Relaxed structures: Pnnm RuAs2(001) on P63/mmc CuScO2(10-10)

2 cells of RuAs2(001) on 2 of CuScO2(10-10), with [010] along [1-210]; the film is strained by +4.8% and +3.7% in the plane and −2.5% along its normal. The learned potential PET-MAD placed the film on the substrate, for up to three pairs of terminations. DFT then relaxed up to 6 Å on each side of the interface, with the rest of the substrate held and the rest of the film rigid, and the same atoms of each slab alone.

The interface (60 As, 28 Cu, 56 O, 30 Ru and 28 Sc atoms), relaxed in r2SCAN+rVV10:
202
Lattice="6.4243 0 0 0 11.3781 0 0 0 53.76" pbc="T T F"
O 1.606 1.024 6.683
O 4.818 1.024 6.683
Cu 1.605 2.839 6.724
Cu 4.817 2.839 6.724
O 1.598 4.655 6.692
O 4.81 4.655 6.692
Sc 3.211 0.205 7.557
Sc 6.424 0.205 7.557
Sc 3.204 5.48 7.559
Sc 6.416 5.48 7.559
O 1.606 6.707 8.413
O 4.818 6.707 8.413
O 1.609 10.358 8.414
O 4.822 10.358 8.414
Cu 1.608 8.532 8.555
Cu 4.82 8.532 8.555
O 0.001 1.018 9.418
O 3.213 1.018 9.418
Cu 0 2.844 9.422
Cu 3.212 2.844 9.422
O 3.21 4.671 9.421
O 6.422 4.671 9.421
Sc 1.604 5.744 10.292
Sc 4.816 5.744 10.292
Sc 1.607 11.324 10.291
Sc 4.819 11.324 10.291
O 3.211 6.718 11.228
O 6.423 6.718 11.228
Cu 0 8.534 11.197
Cu 3.212 8.534 11.197
O 0.001 10.351 11.227
O 3.213 10.351 11.227
O 1.606 1.02 12.13
O 4.818 1.02 12.13
Cu 1.606 2.845 12.13
Cu 4.818 2.845 12.13
O 1.606 4.669 12.13
O 4.818 4.669 12.13
Sc 0 0 13.057
Sc 3.212 0 13.057
Sc 0 5.689 13.057
Sc 3.212 5.689 13.057
O 1.606 6.709 13.984
O 4.818 6.709 13.984
Cu 1.606 8.534 13.984
Cu 4.818 8.534 13.984
O 1.606 10.358 13.984
O 4.818 10.358 13.984
O 0 1.02 14.911
O 3.212 1.02 14.911
Cu 0 2.845 14.911
Cu 3.212 2.845 14.911
O 0 4.669 14.911
O 3.212 4.669 14.911
Sc 1.606 0 15.839
Sc 4.818 0 15.839
Sc 1.606 5.689 15.839
Sc 4.818 5.689 15.839
O 0 6.709 16.766
O 3.212 6.709 16.766
Cu 0 8.534 16.766
Cu 3.212 8.534 16.766
O 0 10.358 16.766
O 3.212 10.358 16.766
O 1.606 1.02 17.693
O 4.818 1.02 17.693
Cu 1.606 2.845 17.693
Cu 4.818 2.845 17.693
O 1.606 4.669 17.693
O 4.818 4.669 17.693
Sc 0 0 18.62
Sc 3.212 0 18.62
Sc 0 5.689 18.62
Sc 3.212 5.689 18.62
O 1.606 6.709 19.548
O 4.818 6.709 19.548
Cu 1.606 8.534 19.548
Cu 4.818 8.534 19.548
O 1.606 10.358 19.548
O 4.818 10.358 19.548
O 3.174 4.639 20.443
O 6.42 4.644 20.444
O 0.03 1.01 20.477
O 3.231 1.007 20.48
Cu 0.02 2.829 20.477
Cu 3.195 2.825 20.472
Sc 1.633 0.002 21.405
Sc 4.856 0.014 21.398
Sc 4.787 5.612 21.381
Sc 1.581 5.683 21.372
O 3.214 6.716 22.2
O 6.351 6.74 22.201
Cu 3.266 8.544 22.208
Cu 6.378 8.571 22.239
O 3.261 10.369 22.347
O 0.035 10.395 22.38
O 4.87 1.078 23.237
Cu 1.591 2.894 23.197
Cu 4.833 2.908 23.189
O 1.677 1.066 23.263
O 1.528 4.717 23.256
O 4.786 4.727 23.291
Sc 3.287 0.006 24.133
Sc 3.104 5.887 24.12
Sc 6.406 5.934 24.084
Sc 0.057 0.053 24.203
O 1.557 7.127 24.449
O 4.722 6.853 24.921
O 1.706 10.331 25.015
Cu 4.86 8.653 25.112
O 4.901 10.475 25.081
Cu 1.35 8.501 25.724
As 0.381 1.39 26.801
As 2.361 5.037 26.82
Ru 4.601 0.311 26.866
Ru 4.664 6.068 26.892
As 2.138 10.903 26.869
As 0.634 6.83 27.102
As 3.724 2.198 28.144
As 5.436 4.18 28.213
As 3.787 7.897 28.203
As 5.479 9.917 28.232
Ru 1.373 3.194 28.277
Ru 1.399 8.973 28.265
Ru 4.57 0.372 29.736
As 0.502 1.354 29.731
As 2.252 5.037 29.726
Ru 4.581 6.04 29.752
As 0.515 6.991 29.767
As 2.229 10.79 29.765
As 3.731 2.225 31.174
Ru 1.377 3.199 31.189
As 5.443 4.171 31.182
As 3.729 7.904 31.166
Ru 1.373 8.878 31.16
As 5.43 9.873 31.163
Ru 4.588 0.352 32.655
As 0.521 1.324 32.654
As 2.236 5.076 32.653
Ru 4.588 6.041 32.655
As 0.521 7.013 32.654
As 2.236 10.765 32.653
As 3.732 2.233 34.113
Ru 1.377 3.202 34.111
As 5.443 4.166 34.113
As 3.732 7.922 34.113
Ru 1.377 8.891 34.111
As 5.443 9.855 34.113
Ru 4.588 0.352 35.572
As 0.521 1.324 35.571
As 2.236 5.076 35.57
Ru 4.588 6.041 35.572
As 0.521 7.013 35.571
As 2.236 10.765 35.57
As 3.732 2.233 37.03
Ru 1.377 3.202 37.028
As 5.443 4.166 37.03
As 3.732 7.922 37.03
Ru 1.377 8.891 37.028
As 5.443 9.855 37.03
Ru 4.588 0.352 38.489
As 0.521 1.324 38.489
As 2.236 5.076 38.487
Ru 4.588 6.041 38.489
As 0.521 7.013 38.489
As 2.236 10.765 38.487
As 3.732 2.233 39.947
Ru 1.377 3.202 39.945
As 5.443 4.166 39.947
As 3.732 7.922 39.947
Ru 1.377 8.891 39.945
As 5.443 9.855 39.947
Ru 4.588 0.352 41.406
As 0.521 1.324 41.406
As 2.236 5.076 41.405
Ru 4.588 6.041 41.406
As 0.521 7.013 41.406
As 2.236 10.765 41.405
As 3.734 2.23 42.865
Ru 1.379 3.2 42.875
As 5.447 4.17 42.864
As 3.734 7.919 42.865
Ru 1.379 8.889 42.875
As 5.447 9.859 42.864
Ru 4.591 0.351 44.278
As 0.509 1.307 44.311
As 2.253 5.087 44.311
Ru 4.591 6.04 44.278
As 0.509 6.996 44.311
As 2.253 10.777 44.311
As 3.736 2.227 45.817
Ru 1.375 3.195 45.781
As 5.447 4.17 45.817
As 3.736 7.915 45.817
Ru 1.375 8.884 45.781
As 5.447 9.859 45.817
Ru 4.588 0.351 47.048
Ru 4.588 6.041 47.048
As 0.475 1.253 47.112
As 2.272 5.14 47.105
As 0.475 6.942 47.112
As 2.272 10.829 47.105

The strained slab of Pnnm RuAs2(001) alone (60 As and 30 Ru atoms), relaxed in r2SCAN+rVV10:
90
Lattice="6.4243 0 0 0 11.3781 0 0 0 33.6" pbc="T T F"
Ru 4.599 0.352 6.715
As 0.48 1.24 6.676
As 2.293 5.154 6.677
Ru 4.599 6.042 6.715
As 0.48 6.929 6.677
As 2.293 10.843 6.677
As 3.73 2.187 7.992
Ru 1.387 3.196 8.034
As 5.469 4.207 7.992
As 3.73 7.876 7.992
Ru 1.387 8.886 8.034
As 5.469 9.896 7.992
Ru 4.599 0.352 9.532
As 0.522 1.325 9.493
As 2.252 5.069 9.492
Ru 4.599 6.042 9.532
As 0.522 7.014 9.493
As 2.252 10.758 9.492
Ru 1.387 3.197 10.941
Ru 1.387 8.886 10.941
As 3.743 2.22 10.952
As 5.455 4.174 10.952
As 3.743 7.909 10.952
As 5.456 9.863 10.952
Ru 4.598 0.35 12.426
As 0.531 1.322 12.425
As 2.246 5.074 12.424
Ru 4.598 6.039 12.426
As 0.531 7.011 12.425
As 2.246 10.763 12.424
As 3.741 2.231 13.884
Ru 1.387 3.2 13.882
As 5.452 4.164 13.884
As 3.741 7.92 13.884
Ru 1.387 8.889 13.882
As 5.452 9.853 13.884
Ru 4.598 0.35 15.343
As 0.531 1.322 15.342
As 2.246 5.074 15.341
Ru 4.598 6.039 15.343
As 0.531 7.011 15.342
As 2.246 10.763 15.341
As 3.741 2.231 16.801
Ru 1.387 3.2 16.799
As 5.452 4.164 16.801
As 3.741 7.92 16.801
Ru 1.387 8.889 16.799
As 5.452 9.853 16.801
Ru 4.598 0.35 18.26
As 0.531 1.322 18.26
As 2.246 5.074 18.259
Ru 4.598 6.039 18.26
As 0.531 7.011 18.26
As 2.246 10.763 18.259
As 3.741 2.231 19.718
Ru 1.387 3.2 19.717
As 5.452 4.164 19.718
As 3.741 7.92 19.718
Ru 1.387 8.889 19.717
As 5.452 9.853 19.718
Ru 4.598 0.35 21.177
As 0.531 1.322 21.177
As 2.246 5.074 21.176
Ru 4.598 6.039 21.177
As 0.531 7.011 21.177
As 2.246 10.763 21.176
As 3.743 2.228 22.636
Ru 1.388 3.198 22.646
As 5.456 4.168 22.636
As 3.743 7.917 22.636
Ru 1.388 8.887 22.646
As 5.456 9.857 22.636
Ru 4.6 0.349 24.049
Ru 4.6 6.038 24.049
As 0.518 1.305 24.082
As 2.262 5.085 24.082
As 0.518 6.994 24.082
As 2.262 10.774 24.082
As 3.745 2.224 25.588
Ru 1.385 3.193 25.552
As 5.456 4.168 25.588
As 3.745 7.914 25.588
Ru 1.385 8.882 25.552
As 5.456 9.857 25.588
Ru 4.597 0.349 26.819
Ru 4.597 6.038 26.819
As 0.484 1.251 26.883
As 2.281 5.138 26.876
As 0.484 6.94 26.883
As 2.281 10.828 26.876
